Relaxed surfaces of Sn5Sb6 (R-3m)

Miller indices refer to the conventional cell with roughly a = 4.3 Å, c = 60.3 Å. A slab's termination, or an adsorbate's site, needn't be the most stable one. Unless it was free, the lattice is the bulk crystal's, which may come from another functional.

A (0001) slab (6 Sb and 5 Sn atoms), relaxed in RPBE with the first 7 atoms held:
11
Lattice="4.412 0 0 -2.206 3.8209 0 0 0 32.5428" pbc="T T F"
Sn 0 2.547 10.971
Sb 0 0 12.536
Sn 2.206 1.274 14.62
Sb 0 2.547 16.319
Sn 0 0 18.187
Sb 2.206 1.274 20.054
Sn 0 2.547 21.754
Sb 0 0 7.003
Sb 2.206 1.274 8.553
Sb 0 0 23.916
Sn 2.206 1.274 25.45

A (0001) slab with CO added as an adsorbate (1 C, 1 O, 18 Sb and 15 Sn atoms), relaxed in RPBE with the first 27 atoms held:
35
Lattice="0 7.6417 0 -6.6179 3.8209 0 0 0 32.5428" pbc="T T F"
Sn -2.206 1.274 5.843
Sn -4.412 5.094 5.843
Sn 0 5.094 5.843
Sb 0 0 7.377
Sb -2.206 3.821 7.377
Sb -4.412 7.642 7.377
Sn -4.412 2.547 9.539
Sn 0 2.547 9.539
Sn -2.206 6.368 9.539
Sb -2.206 1.274 11.238
Sb -4.412 5.094 11.238
Sb 0 5.094 11.238
Sn 0 0 13.106
Sn -2.206 3.821 13.106
Sn -4.412 7.642 13.106
Sb -4.412 2.547 14.973
Sb 0 2.547 14.973
Sb -2.206 6.368 14.973
Sn -2.206 1.274 16.673
Sn -4.412 5.094 16.673
Sn 0 5.094 16.673
Sb 0 0 18.757
Sb -2.206 3.821 18.757
Sb -4.412 7.642 18.757
Sn -4.412 2.547 20.322
Sn 0 2.547 20.322
Sn -2.206 6.368 20.322
Sb -4.419 5.094 22.739
Sb -0.007 5.094 22.741
Sb -2.213 8.914 22.74
Sb -2.213 3.82 24.287
Sb -4.418 7.641 24.289
Sb -0.005 7.642 24.292
C -0.116 7.596 29.048
O -6.24 4.666 29.56

A (0001) slab with CO added as an adsorbate (1 C, 1 O, 18 Sb and 15 Sn atoms), relaxed in RPBE with the first 27 atoms held:
35
Lattice="0 7.6417 0 -6.6179 3.8209 0 0 0 32.5428" pbc="T T F"
Sb 0 0 5.753
Sb -2.206 3.821 5.753
Sb -4.412 7.642 5.753
Sb -2.206 1.274 7.303
Sb -4.412 5.094 7.303
Sb 0 5.094 7.303
Sn -4.412 2.547 9.721
Sn 0 2.547 9.721
Sn -2.206 6.368 9.721
Sb 0 0 11.286
Sb -2.206 3.821 11.286
Sb -4.412 7.642 11.286
Sn -2.206 1.274 13.37
Sn -4.412 5.094 13.37
Sn 0 5.094 13.37
Sb -4.412 2.547 15.069
Sb 0 2.547 15.069
Sb -2.206 6.368 15.069
Sn 0 0 16.937
Sn -2.206 3.821 16.937
Sn -4.412 7.642 16.937
Sb -2.206 1.274 18.804
Sb -4.412 5.094 18.804
Sb 0 5.094 18.804
Sn -4.412 2.547 20.504
Sn 0 2.547 20.504
Sn -2.206 6.368 20.504
Sb 0 0 22.645
Sb -2.199 3.817 22.641
Sb -4.412 7.642 22.645
Sn -4.407 5.091 24.197
Sn -6.617 8.916 24.203
Sn -2.206 8.915 24.203
C -6.594 6.354 28.542
O -0.518 2.846 29.495

A (0001) slab with CO2H added as an adsorbate (1 C, 1 H, 2 O, 18 Sb and 15 Sn atoms), relaxed in RPBE with the first 27 atoms held:
37
Lattice="0 7.6417 0 -6.6179 3.8209 0 0 0 32.5428" pbc="T T F"
Sb 0 0 5.753
Sb -2.206 3.821 5.753
Sb -4.412 7.642 5.753
Sb -2.206 1.274 7.303
Sb -4.412 5.094 7.303
Sb 0 5.094 7.303
Sn -4.412 2.547 9.721
Sn 0 2.547 9.721
Sn -2.206 6.368 9.721
Sb 0 0 11.286
Sb -2.206 3.821 11.286
Sb -4.412 7.642 11.286
Sn -2.206 1.274 13.37
Sn -4.412 5.094 13.37
Sn 0 5.094 13.37
Sb -4.412 2.547 15.069
Sb 0 2.547 15.069
Sb -2.206 6.368 15.069
Sn 0 0 16.937
Sn -2.206 3.821 16.937
Sn -4.412 7.642 16.937
Sb -2.206 1.274 18.804
Sb -4.412 5.094 18.804
Sb 0 5.094 18.804
Sn -4.412 2.547 20.504
Sn 0 2.547 20.504
Sn -2.206 6.368 20.504
Sb -0.121 7.574 22.749
Sb -2.089 3.747 22.758
Sb -4.415 7.798 22.777
Sn -4.413 5.098 23.819
Sn -2.201 1.278 24.432
Sn -0.011 5.104 24.427
C -4.424 4.888 26.104
O -4.212 3.854 26.705
O -4.718 6.073 26.727
H -4.72 5.893 27.695

A (0001) slab with CO2H added as an adsorbate (1 C, 1 H, 2 O, 18 Sb and 15 Sn atoms), relaxed in RPBE with the first 27 atoms held:
37
Lattice="0 7.6417 0 -6.6179 3.8209 0 0 0 32.5428" pbc="T T F"
Sn -2.206 1.274 5.843
Sn -4.412 5.094 5.843
Sn 0 5.094 5.843
Sb 0 0 7.377
Sb -2.206 3.821 7.377
Sb -4.412 7.642 7.377
Sn -4.412 2.547 9.539
Sn 0 2.547 9.539
Sn -2.206 6.368 9.539
Sb -2.206 1.274 11.238
Sb -4.412 5.094 11.238
Sb 0 5.094 11.238
Sn 0 0 13.106
Sn -2.206 3.821 13.106
Sn -4.412 7.642 13.106
Sb -4.412 2.547 14.973
Sb 0 2.547 14.973
Sb -2.206 6.368 14.973
Sn -2.206 1.274 16.673
Sn -4.412 5.094 16.673
Sn 0 5.094 16.673
Sb 0 0 18.757
Sb -2.206 3.821 18.757
Sb -4.412 7.642 18.757
Sn -4.412 2.547 20.322
Sn 0 2.547 20.322
Sn -2.206 6.368 20.322
Sb -2.457 1.44 22.654
Sb -0.013 4.869 22.698
Sb -4.186 5.255 22.679
Sb 0 0.014 23.843
Sb -2.224 3.834 24.338
Sb -4.41 7.674 24.333
C -0.08 7.508 26.12
O -6.182 4.823 26.685
O -0.531 6.58 26.754
H -6.261 4.719 27.661

A (0001) slab (18 Sb and 15 Sn atoms), relaxed in RPBE with the first 27 atoms held:
33
Lattice="0 7.6417 0 -6.6179 3.8209 0 0 0 32.5428" pbc="T T F"
Sb 0 0 5.753
Sb -2.206 3.821 5.753
Sb -4.412 7.642 5.753
Sb -2.206 1.274 7.303
Sb -4.412 5.094 7.303
Sb 0 5.094 7.303
Sn -4.412 2.547 9.721
Sn 0 2.547 9.721
Sn -2.206 6.368 9.721
Sb 0 0 11.286
Sb -2.206 3.821 11.286
Sb -4.412 7.642 11.286
Sn -2.206 1.274 13.37
Sn -4.412 5.094 13.37
Sn 0 5.094 13.37
Sb -4.412 2.547 15.069
Sb 0 2.547 15.069
Sb -2.206 6.368 15.069
Sn 0 0 16.937
Sn -2.206 3.821 16.937
Sn -4.412 7.642 16.937
Sb -2.206 1.274 18.804
Sb -4.412 5.094 18.804
Sb 0 5.094 18.804
Sn -4.412 2.547 20.504
Sn 0 2.547 20.504
Sn -2.206 6.368 20.504
Sb -6.616 3.821 22.643
Sb -2.21 3.824 22.642
Sb -4.412 7.636 22.641
Sn -2.207 1.275 24.195
Sn -4.413 5.094 24.203
Sn -6.617 8.915 24.195
